Relaxed structures from a DFT study of the reaction Si-O + H2 → Si-H + H-O of one molecule with one Si-O bond in fluorosilicate glass (SiOF) with 7% F (modelled as Si36F8O68)

They can include metastable forms, forms that only their symmetry keeps from distorting, and reference structures, such as a clean host or a free molecule. Many lattices were held, and may come from another functional. Learned potentials proposed many of the starting structures, and made any amorphous part.

A cell of the film with the gas or its products, at a minimum along the reaction's path (8 F, 2 H, 68 O and 36 Si atoms), relaxed in r2SCAN+rVV10:
114
Lattice="11.5914 -0.0916 -0.1831 -0.0939 12.4355 0.1593 -0.1826 0.161 11.8605" pbc="T T T"
O 10.798 0.76 -0.022
O 5.347 3.196 0.024
O 2.046 8.615 0.136
O 4.991 12.294 0.116
O 10.145 3.35 0.204
Si 0.795 7.581 0.222
O 9.085 11.064 0.338
Si 10.596 11.62 0.431
Si 8.86 4.295 0.506
O 1.383 6.112 0.551
Si 7.621 10.48 0.606
F 6.435 6.725 0.765
Si 2.792 5.42 0.883
O 7.703 8.952 1.13
O 7.715 3.409 1.206
O 11.372 7.967 1.206
Si 6.185 2.977 1.377
O 9.339 5.417 1.548
O 2.501 4.026 1.605
Si 5.581 12.375 1.629
O 6.823 11.347 1.721
O 6.176 1.432 1.804
F 1.041 1.944 1.938
F 3.616 6.353 1.863
Si 6.898 7.771 1.865
O 11.147 11.417 1.928
F 5.566 3.88 2.52
Si 2.182 2.821 2.597
O 3.52 1.944 2.734
O 5.601 8.307 2.671
O 4.437 11.981 2.713
Si 11.449 7.961 2.841
O 7.836 7.027 2.94
Si 9.108 6.031 3.027
H 0.742 5.405 3.316
O 10.44 6.837 3.426
Si 10.66 10.921 3.377
O 1.34 7.678 3.501
O 10.911 9.344 3.451
Si 3.805 0.595 3.561
O 9.094 11.25 3.637
H 2.092 8.25 3.706
O 2.394 0.035 4.072
O 1.694 3.272 4.064
O 8.827 4.916 4.162
Si 5.174 8.006 4.198
F 5.054 6.452 4.443
Si 0.951 4.647 4.533
O 3.744 8.691 4.553
O 4.775 0.848 4.834
O -0.122 11.744 4.752
O 6.754 11.712 4.795
O 11.165 4.169 5.09
Si 8.323 11.417 5.052
O 6.264 8.627 5.198
Si 1.37 11.774 5.343
Si 9.601 4.277 5.439
O 1.896 10.252 5.537
O 1.88 5.422 5.62
O 9.102 0.159 5.732
O 9.049 2.785 5.718
Si 5.479 12.074 5.715
Si 3.367 9.656 5.82
O 8.423 10.022 5.872
O 4.457 10.835 5.889
Si 7.428 8.826 6.28
O 8.251 7.466 6.421
O 1.525 0.103 6.599
Si 9.476 1.476 6.564
O 9.379 5.163 6.773
O 11.055 1.534 6.894
Si 2.241 5.116 7.155
O 3.331 8.837 7.195
O 6.008 12.474 7.182
O 3.095 3.758 7.263
Si 8.862 6.478 7.539
F 6.739 9.203 7.658
Si 0.709 0.879 7.773
O 3.055 6.328 7.832
O 8.677 1.412 7.957
O 4.177 1.479 7.951
F 0.895 4.918 7.987
Si 2.626 7.831 8.239
O 1.008 7.928 8.205
O 10.071 7.221 8.286
Si 5.374 0.51 8.383
Si 3.139 2.616 8.406
O 1.689 1.919 8.518
O 7.701 6.162 8.621
O 7.569 3.61 8.87
Si 11.268 8.05 8.925
O 10.955 9.646 8.958
O 0.071 12.261 9.032
Si 7.827 2.05 9.147
O 6.424 1.289 9.318
O 4.739 11.694 9.409
Si 7.24 4.999 9.632
O 3.127 8.182 9.732
O 3.61 3.294 9.793
F 11.014 2.596 9.896
O 5.65 5.057 9.932
O 1.789 10.446 9.944
Si 0.229 10.903 9.872
O 8.596 1.871 10.55
O -0.116 7.665 10.644
Si 4.482 4.273 10.738
Si 2.707 9.37 10.755
Si 5.048 11.235 10.924
O 8.11 5.102 10.998
Si 10.068 2.22 11.11
O 6.576 10.715 11.09
O 11.31 11 11.209
O 4.04 10.046 11.325
O 3.485 5.349 11.413

A cell of the film after the reaction (8 F, 2 H, 68 O and 36 Si atoms), relaxed in r2SCAN+rVV10:
114
Lattice="11.5914 -0.0916 -0.1831 -0.0939 12.4355 0.1593 -0.1826 0.161 11.8605" pbc="T T T"
O 10.744 0.837 0.107
Si 0.768 7.468 0.191
O 2.019 8.508 0.195
Si 8.879 4.213 0.323
O 4.868 12.317 0.275
O 9.009 11.177 0.438
F 6.22 6.985 0.473
Si 10.539 11.684 0.481
O 1.327 6.014 0.629
Si 7.559 10.56 0.703
O 7.796 3.096 0.773
Si 2.775 5.399 0.959
O 11.255 7.876 1.068
Si 6.255 2.953 1.21
O 7.67 9.021 1.176
Si 5.6 -0.011 1.605
O 2.594 3.97 1.647
O 9.388 5.045 1.589
Si 6.804 7.779 1.711
O 6.754 11.402 1.836
O 6.074 1.506 1.866
F 3.47 6.38 2.002
O 11.154 11.432 1.95
F 1.039 1.966 2.057
F 5.922 4.065 2.29
O 7.735 6.817 2.592
O 5.558 8.246 2.627
Si 2.152 2.871 2.721
Si 11.146 8.032 2.684
Si 9.021 5.903 2.902
O 4.403 12.039 2.879
O 3.444 1.989 3.066
O 10.24 9.291 3.096
O 10.328 6.769 3.262
H 1.832 7.967 3.331
Si 10.501 10.863 3.306
H 1.109 5.853 3.396
O 0.986 8.361 3.568
O 9.048 11.504 3.625
Si 3.697 0.559 3.757
O 1.549 3.507 4.067
O 8.707 4.96 4.169
Si 5.23 7.913 4.171
O 2.178 12.344 4.263
F 5.168 6.351 4.399
Si 1.051 4.976 4.554
O 3.808 8.542 4.613
O -0.145 11.261 4.752
O 6.779 11.876 4.918
O 11.188 4.732 5.018
O 4.604 0.728 5.09
O 6.402 8.531 5.077
Si 8.347 11.518 5.081
Si 9.656 4.38 5.345
O 9.494 2.776 5.359
Si 1.301 11.563 5.367
O 2.032 5.56 5.708
O 2.018 10.17 5.734
O 9.251 0.149 5.813
O 8.457 10.049 5.771
Si 3.47 9.509 5.881
O 4.613 10.643 5.918
Si 5.468 12.005 5.854
Si 7.513 8.813 6.193
O 8.362 7.475 6.414
Si 9.548 1.591 6.452
O 1.188 12.466 6.692
O 9.26 5.04 6.773
O 11.004 1.611 7.162
O 3.08 3.698 7.234
Si 2.274 5.087 7.226
O 3.473 8.663 7.246
O 5.982 12.35 7.334
O 8.348 1.889 7.476
Si 8.868 6.418 7.523
F 6.785 9.195 7.55
Si 0.685 0.818 7.809
F 0.867 4.84 7.936
O 4.466 1.685 8.146
O 3.056 6.215 8.063
O 1.063 7.925 8.182
O 10.136 7.089 8.252
Si 2.676 7.768 8.318
Si 3.194 2.616 8.434
Si 5.5 0.529 8.541
O 1.856 1.72 8.452
O 7.685 6.134 8.594
Si 11.305 7.967 8.893
Si 7.972 2.08 9.015
O 10.934 9.551 9.015
O 0.062 12.195 9.065
O 7.56 3.6 9.261
O 6.73 1.123 9.406
O 4.668 11.822 9.573
Si 7.189 5.093 9.72
O 3.45 3.446 9.803
O 3.131 8.186 9.805
O 9.253 1.682 9.892
O 5.582 5.142 9.926
Si 0.165 10.849 9.925
O 1.72 10.398 10.059
F 0.15 2.541 10.36
O -0.036 7.506 10.578
Si 4.42 4.344 10.734
Si 2.67 9.338 10.842
Si 10.375 2.188 10.922
O 8.009 5.368 11.1
Si 4.954 11.287 11.064
O 6.492 10.794 11.203
O 11.178 11.03 11.221
O 3.969 10.066 11.424
O 3.51 5.43 11.514
O 9.97 3.595 11.58
O 5.108 3.338 11.805

A cell of the film after the gas was taken out (8 F, 68 O and 36 Si atoms), relaxed in r2SCAN+rVV10:
112
Lattice="11.5914 -0.0916 -0.1831 -0.0939 12.4355 0.1593 -0.1826 0.161 11.8605" pbc="T T T"
O 4.936 0.091 -0.057
F 5.817 7.237 0.232
Si 0.752 7.571 0.217
O 1.954 8.663 0.212
O 10.583 0.816 0.287
Si 8.846 4.276 0.347
O 1.366 6.096 0.44
O 8.814 11.185 0.539
Si 10.355 11.645 0.553
Si 2.766 5.365 0.716
Si 7.351 10.57 0.71
O 7.733 3.259 0.923
Si 6.174 3.045 1.236
O 2.49 3.864 1.234
O 11.331 7.838 1.235
O 7.45 9.02 1.167
Si 5.432 0.114 1.489
O 9.416 5.169 1.559
Si 6.497 7.776 1.554
O 6.028 1.57 1.837
O 6.476 11.405 1.802
F 3.527 6.172 1.85
O 11.022 11.226 1.954
O 7.322 6.575 2.234
F 5.701 4.093 2.321
F 0.815 2.276 2.404
Si 2.069 3.214 2.642
O 5.351 8.233 2.592
O 4.098 12.319 2.66
Si 8.709 5.971 2.781
Si 11.149 7.736 2.841
O 3.296 2.327 3.184
O 9.681 7.177 3.197
Si 10.662 10.7 3.43
O 11.191 9.182 3.53
O 0.695 6.85 3.634
Si 3.618 0.831 3.692
O 1.662 4.372 3.664
O 9.07 10.896 3.715
O 8.497 5.024 4.076
O 2.247 0.207 4.226
Si 5.204 7.93 4.167
Si 0.877 5.497 4.5
F 5.249 6.377 4.454
O 11.419 11.522 4.589
O 11.031 4.833 4.744
O 3.806 8.497 4.711
O 6.748 11.793 4.737
O 4.72 0.867 4.876
O 6.449 8.629 4.928
Si 8.294 11.414 5.047
Si 9.53 4.484 5.213
O 9.383 2.883 5.317
O 1.958 10.22 5.42
Si 1.313 11.697 5.37
O 9.164 0.252 5.485
Si 5.457 12.069 5.673
O 1.752 5.824 5.813
Si 3.391 9.603 5.812
O 4.502 10.775 5.793
O 8.261 10.18 6.106
Si 7.362 8.849 6.234
Si 9.542 1.597 6.277
O 8.295 7.567 6.418
O 9.252 5.168 6.656
O 11.059 1.553 6.842
O 1.304 12.313 6.856
O 2.923 3.864 7.203
O 5.967 12.435 7.159
Si 2.128 5.264 7.269
O 3.287 8.916 7.262
O 8.497 1.742 7.484
Si 8.844 6.495 7.484
F 6.42 9.011 7.499
Si 0.648 0.829 7.77
O 4.311 1.705 7.852
O 2.982 6.393 8.044
F 0.778 4.997 8.075
O 0.96 8.045 8.233
Si 5.413 0.634 8.331
Si 3.109 2.678 8.302
O 10.088 7.153 8.26
Si 2.577 7.941 8.324
O 1.743 1.83 8.399
O 7.678 6.176 8.557
Si 11.194 8.094 8.924
Si 7.985 2.074 8.956
O 10.779 9.671 8.953
O 7.776 3.65 9.118
O -0.108 12.333 9.072
O 6.58 1.322 9.213
O 4.64 11.927 9.418
Si 7.243 5.074 9.641
O 3.51 3.363 9.708
O 5.633 5.03 9.774
O 3.04 8.361 9.808
Si -0.021 10.962 9.908
O 9.072 1.579 10.035
O 1.536 10.527 10.064
F -0.007 2.391 10.428
Si 4.445 4.317 10.61
O -0.183 7.735 10.651
Si 2.547 9.513 10.832
Si 4.88 11.445 10.937
Si 10.225 2.11 11.028
O 7.973 5.368 11.068
O 6.379 10.857 11.15
O 10.939 11.092 11.19
O 3.504 5.455 11.265
O 3.827 10.306 11.363
O 9.881 3.562 11.623
O 5.111 3.406 11.771
